Relaxed surfaces of MnBF5 (Pnma)

Miller indices refer to the conventional cell with roughly a = 7.6 Å, b = 6.7 Å, c = 7.5 Å. A slab's termination, or an adsorbate's site, needn't be the most stable one. Unless it was free, the lattice is the bulk crystal's, which may come from another functional.

A (011) slab (16 B, 80 F and 16 Mn atoms), relaxed in r2SCAN+U:
112
Lattice="7.573 0 0 0 9.8381 0 0 0 35.7281" pbc="T T F"
F 0.725 0.782 7.372
F 3.043 5.708 7.364
B 0.901 0.32 8.615
B 2.884 5.247 8.609
F 2.824 3.834 8.674
F 0.972 8.747 8.678
F 2.098 0.823 9.209
F 1.691 5.742 9.216
F 7.383 0.701 9.474
F 3.982 5.636 9.456
F 4.821 2.155 10.07
F 6.538 7.082 10.066
Mn 2.861 2.474 10.351
Mn 0.924 7.391 10.359
Mn 6.681 2.382 10.631
Mn 4.677 7.308 10.627
F 0.959 2.997 10.765
F 2.824 7.913 10.776
F 3.58 3.941 11.94
F 2.889 0.966 12.028
F 5.882 3.985 11.966
F 0.878 5.878 12.032
F 0.203 8.841 11.966
F 5.474 8.919 11.953
F 6.681 0.997 12.268
F 4.698 5.919 12.262
B 4.711 4.536 12.512
B 6.645 9.452 12.519
B 2.854 0.724 13.399
B 0.935 5.639 13.403
F 2.869 9.184 13.648
F 0.943 4.262 13.655
F 1.679 1.275 13.941
F 4.695 4.345 13.893
F 2.111 6.207 13.928
F 6.633 9.262 13.9
F 3.981 1.308 14.008
F 7.382 6.208 14.028
F 6.56 2.418 14.997
F 4.802 7.32 15.015
Mn 0.895 2.798 15.333
Mn 2.894 7.723 15.327
Mn 4.683 2.836 15.49
Mn 6.679 7.75 15.495
F 2.768 3.215 15.818
F 1.02 8.152 15.8
F 0.193 4.338 16.806
F 3.598 9.289 16.773
F 0.841 1.263 16.944
F 5.467 4.345 16.904
F 2.912 6.186 16.936
F 5.894 9.247 16.922
F 4.761 1.383 17.137
F 6.636 6.296 17.14
B 4.721 0.011 17.407
B 6.64 4.925 17.413
B 0.935 1.062 18.321
B 2.854 5.987 18.315
F 2.849 4.616 18.589
F 0.974 9.529 18.591
F 2.107 1.665 18.806
F 6.699 4.726 18.792
F 1.68 6.566 18.825
F 4.628 9.648 18.784
F 3.98 6.573 18.922
F 7.384 1.623 18.955
F 4.806 2.759 19.928
F 6.555 7.696 19.911
Mn 2.893 3.161 20.233
Mn 0.896 8.076 20.238
Mn 6.68 3.188 20.401
Mn 4.681 8.114 20.395
F 1.015 3.591 20.714
F 2.773 8.494 20.731
F 3.596 4.703 21.7
F 0.195 9.604 21.72
F 2.847 1.65 21.828
F 5.897 4.704 21.801
F 0.909 6.567 21.835
F 5.465 9.636 21.787
F 6.655 1.727 22.081
F 4.73 6.65 22.074
B 6.641 0.35 22.329
B 4.722 5.273 22.325
B 2.858 1.459 23.209
B 0.924 6.376 23.216
F 2.895 0.076 23.46
F 0.912 4.992 23.467
F 6.676 0.107 23.7
F 4.664 5.033 23.696
F 1.688 1.993 23.775
F 3.99 2.071 23.762
F 2.096 6.926 23.762
F 7.366 6.97 23.788
F 6.611 2.998 24.952
F 4.746 7.915 24.963
Mn 0.891 3.604 25.101
Mn 2.895 8.53 25.097
Mn 4.711 3.521 25.369
Mn 6.647 8.437 25.377
F 2.752 3.829 25.662
F 1.034 8.757 25.658
F 3.596 0.372 26.254
F 0.196 5.276 26.272
F 5.884 0.25 26.519
F 5.478 5.17 26.512
B 4.688 0.753 27.114
F 4.758 2.165 27.05
B 6.671 5.665 27.119
F 6.61 7.078 27.054
F 4.511 0.292 28.356
F 6.83 5.204 28.364

A (111) slab (24 B, 120 F and 24 Mn atoms), relaxed in r2SCAN+U with the first 56 atoms held:
168
Lattice="9.8381 0 0 0.7157 18.0466 0 0 0 26.1687" pbc="T T F"
F 5.076 1.101 11.3
F 2.518 7.936 11.258
F 0.515 10.124 11.3
F 7.795 16.959 11.258
Mn 6.967 7.585 11.551
Mn 2.406 16.609 11.551
F 8.175 1.623 11.8
F 3.689 5.271 11.828
F 3.613 10.646 11.8
F 8.966 14.294 11.828
B 8.794 2.879 11.928
B 4.232 11.903 11.928
F 0.59 5.94 12.1
F 5.867 14.963 12.1
F 2.16 0.372 12.203
F 0.322 2.7 12.153
F 7.437 9.395 12.203
F 5.599 11.724 12.153
Mn 6.609 0.248 12.643
Mn 2.048 9.271 12.643
F 3.311 3.223 12.775
F 8.588 12.246 12.775
F 8.442 6.703 12.939
F 3.881 15.726 12.939
F 8.23 3.581 13.007
B 3.875 4.495 12.974
F 3.669 12.605 13.007
B 9.152 13.518 12.974
F 5.241 4.363 13.23
B 9.809 6.571 13.194
F 5.453 7.484 13.162
F 0.68 13.386 13.23
B 5.248 15.594 13.194
F 0.892 16.507 13.162
F 0.534 7.842 13.394
F 5.811 16.865 13.394
Mn 1.798 1.794 13.526
Mn 7.075 10.817 13.526
F 6.247 1.67 13.966
F 3.523 8.365 14.016
F 1.686 10.693 13.966
F 8.8 17.388 14.016
F 3.256 5.125 14.069
F 8.532 14.149 14.069
B 4.89 8.186 14.241
B 10.167 17.209 14.241
F 9.995 5.795 14.341
F 5.434 14.818 14.341
F 0.232 0.419 14.369
F 5.509 9.442 14.369
Mn 6.717 3.48 14.618
Mn 2.155 12.503 14.618
F 3.331 0.941 14.869
F 1.328 3.129 14.911
F 8.608 9.964 14.869
F 6.605 12.153 14.911
F 2.663 6.189 6.8
F 7.939 15.21 6.798
F 4.812 5.383 7.006
F 10.088 14.405 7.005
F 3.031 4.04 7.514
B 3.484 5.395 7.491
F 8.308 13.062 7.514
B 8.76 14.417 7.49
F 6.944 3.851 8.007
F 9.375 8.34 8.041
F 2.382 12.874 8.006
F 4.814 17.364 8.039
F 5.697 7.721 8.209
F 1.136 16.745 8.206
F 0.128 2.978 8.264
F 8.278 6.35 8.321
F 5.405 12.001 8.265
F 3.718 15.373 8.318
F 8.915 0.514 8.525
F 4.353 9.537 8.526
Mn 6.265 5.613 8.596
Mn 1.704 14.638 8.593
F 1.385 0.679 8.76
Mn 8.118 2.519 8.822
F 6.662 9.702 8.762
Mn 3.556 11.543 8.82
Mn 2.028 2.752 8.875
F 3.616 5.821 8.87
B 9.184 7.302 8.874
B 5.524 8.89 8.949
Mn 7.305 11.776 8.876
F 8.891 14.845 8.868
B 4.624 16.326 8.873
B 0.963 17.913 8.947
F 0.56 6.614 9.148
F 5.837 15.639 9.147
F 6.264 1.463 9.373
F 3.976 1.893 9.44
F 1.703 10.486 9.373
F 9.253 10.916 9.44
F 8.646 7.726 10.125
F 4.084 16.75 10.122
B 5.188 1.953 10.177
F 1.851 4.144 10.236
B 0.627 10.976 10.176
F 7.127 13.167 10.236
F 5.406 8.607 10.311
F 0.846 17.631 10.309
F 5.463 3.242 10.54
F 6.372 6 10.527
Mn 2.132 6.11 10.532
F 0.902 12.265 10.539
F 1.811 15.025 10.523
Mn 7.409 15.134 10.531
F 8.586 3.561 10.721
F 4.024 12.585 10.723
F 2.567 14.328 15.258
F 5.09 7.509 15.452
F 10.365 16.541 15.458
Mn 1.711 4.95 15.643
F 7.313 5.076 15.62
F 8.193 7.832 15.637
Mn 7.027 13.978 15.628
F 3.688 16.851 15.676
F 8.25 2.447 15.876
F 10.246 12.387 15.924
B 3.21 0.118 16.012
F 2.048 6.898 15.972
B 8.485 9.12 15.998
F 7.263 15.952 15.964
F 5.043 3.336 16.055
F 9.698 9.163 16.731
F 2.513 10.293 16.71
F 3.384 12.373 16.673
F 4.408 0.206 16.765
F 2.113 0.604 16.778
F 7.424 9.629 16.801
F 3.252 4.382 17.035
F 8.603 13.523 17.04
F 4.77 10.607 17.078
F 5.414 14.283 17.132
B 8.106 2.189 17.241
B 9.829 12.824 17.215
Mn 2.879 14.65 17.177
B 4.505 3.77 17.304
F 10.042 5.254 17.281
Mn 1.81 8.331 17.287
Mn 5.531 8.611 17.335
Mn 7.036 17.326 17.338
F 6.98 1.362 17.423
B 3.478 11.119 17.359
Mn 0.933 17.615 17.364
Mn 7.388 5.505 17.543
F 9.279 1.557 17.694
F 0.962 13.763 17.673
F 5.369 4.784 17.809
F 8.937 17.121 17.948
F 7.912 3.368 17.955
F 3.687 8.264 18.002
F 6.69 7.257 18.137
F 9.704 11.792 18.068
F 2.163 16.274 18.057
F 4.384 2.749 18.172
B 5.486 14.638 18.542
F 0.806 7.028 18.64
F 5.889 16.008 18.592
B 0.33 5.684 18.66
F 3.244 11.249 18.672
F 4.14 14.558 18.951
F 8.835 5.718 19.131
F 6.318 13.84 19.212
F 1.129 4.874 19.361

A (010) slab (16 B, 80 F and 16 Mn atoms), relaxed in r2SCAN+U:
112
Lattice="7.573 0 0 0 14.4104 0 0 0 26.6086" pbc="T T F"
F 4.582 5.24 7.165
F 0.794 5.582 7.16
F 4.581 12.446 7.164
F 0.795 12.785 7.16
F 4.767 1.359 7.93
F 0.981 2.263 7.937
F 4.767 8.565 7.931
F 0.981 9.47 7.936
Mn 2.863 1.753 8.351
Mn 6.649 1.865 8.353
B 4.68 4.655 8.368
B 0.894 6.169 8.362
Mn 2.863 8.96 8.352
Mn 6.649 9.072 8.354
B 4.68 11.862 8.368
B 0.894 13.373 8.362
F 5.871 3.87 8.475
F 2.085 6.955 8.466
F 5.871 11.076 8.474
F 2.084 14.159 8.466
F 3.567 3.79 8.624
F 7.353 7.034 8.619
F 3.567 10.996 8.626
F 7.353 14.238 8.618
F 0.927 5.23 9.421
F 4.711 5.596 9.425
F 0.927 12.434 9.422
F 4.712 12.803 9.425
F 2.91 1.673 10.503
F 6.688 1.936 10.505
F 2.908 8.879 10.503
F 6.689 9.142 10.506
F 5.475 0.351 11.617
F 1.689 3.257 11.607
F 6.556 4.839 11.646
Mn 0.894 5.339 11.595
Mn 4.681 5.475 11.599
F 5.475 7.557 11.615
F 1.689 10.463 11.609
F 6.556 12.043 11.646
Mn 0.894 12.544 11.595
Mn 4.681 12.679 11.599
F 0.202 0.284 11.664
B 6.648 1.118 11.654
B 2.862 2.49 11.651
F 3.989 3.324 11.668
F 2.77 5.974 11.651
F 0.202 7.49 11.664
B 6.648 8.324 11.653
B 2.861 9.695 11.652
F 3.989 10.529 11.668
F 2.77 13.179 11.651
F 2.859 1.68 12.782
F 6.652 1.928 12.785
F 2.859 8.885 12.782
F 6.651 9.133 12.785
F 0.921 5.278 13.823
F 4.714 5.525 13.827
F 0.922 12.483 13.823
F 4.714 12.731 13.826
F 3.584 3.881 14.94
F 7.371 6.921 14.945
F 3.584 11.087 14.94
F 7.371 14.126 14.944
F 4.803 1.231 14.957
Mn 2.892 1.731 15.01
Mn 6.679 1.866 15.014
F 1.017 2.366 14.963
F 5.884 3.948 15.002
B 4.711 4.715 14.958
B 0.925 6.087 14.955
F 2.098 6.854 14.992
F 4.803 8.437 14.958
Mn 2.892 8.936 15.01
Mn 6.679 9.071 15.014
F 1.017 9.572 14.962
F 5.884 11.153 14.999
B 4.712 11.92 14.957
B 0.925 13.292 14.955
F 2.098 14.059 14.994
F 0.885 5.269 16.103
F 4.663 5.532 16.106
F 0.884 12.473 16.103
F 4.665 12.737 16.106
F 2.862 1.609 17.183
F 6.646 1.975 17.187
F 2.861 8.812 17.184
F 6.646 9.182 17.187
F 0.22 0.171 17.99
F 4.006 3.415 17.984
F 0.22 7.377 17.991
F 4.006 10.619 17.983
F 5.488 0.25 18.143
F 1.702 3.335 18.133
F 5.489 7.456 18.143
F 1.702 10.539 18.135
B 6.679 1.036 18.246
B 2.893 2.55 18.24
B 6.679 8.243 18.246
B 2.893 9.754 18.24
Mn 0.924 5.34 18.255
Mn 4.71 5.452 18.257
Mn 0.924 12.544 18.255
Mn 4.71 12.656 18.257
F 6.592 4.942 18.672
F 2.806 5.846 18.679
F 6.592 12.146 18.672
F 2.806 13.051 18.677
F 6.779 1.624 19.449
F 2.991 1.965 19.444
F 6.778 8.831 19.448
F 2.992 9.169 19.444
